Relaxed surfaces of BSe (P63/mmc)

Miller indices refer to the conventional cell with roughly a = 3.2 Å, c = 13.5 Å. A slab's termination, or an adsorbate's site, needn't be the most stable one. Unless it was free, the lattice is the bulk crystal's, which may come from another functional.

A (0001) slab (4 B and 4 Se atoms), relaxed in r2SCAN+rVV10:
8
Lattice="3.2054 0 0 -1.6027 2.7759 0 0 0 24.3872" pbc="T T F"
Se 1.603 0.925 6.802
B 0 1.851 7.741
B 0 1.851 9.449
Se 1.603 0.925 10.388
Se 0 1.851 13.999
B 1.603 0.925 14.938
B 1.603 0.925 16.646
Se 0 1.851 17.585

A (0001) slab (8 B and 8 Se atoms), relaxed in r2SCAN+rVV10 with the first 8 atoms held:
16
Lattice="3.2054 0 0 -1.6027 2.7759 0 0 0 38.2725" pbc="T T F"
Se 0 1.851 13.893
B 1.603 0.925 14.814
B 1.603 0.925 16.516
Se 0 1.851 17.437
Se 1.603 0.925 20.835
B 0 1.851 21.756
B 0 1.851 23.459
Se 1.603 0.925 24.38
Se 1.603 0.925 6.684
B 0 1.851 7.624
B 0 1.851 9.331
Se 1.603 0.925 10.271
Se 0 1.851 28.002
B 1.603 0.925 28.941
B 1.603 0.925 30.649
Se 0 1.851 31.588
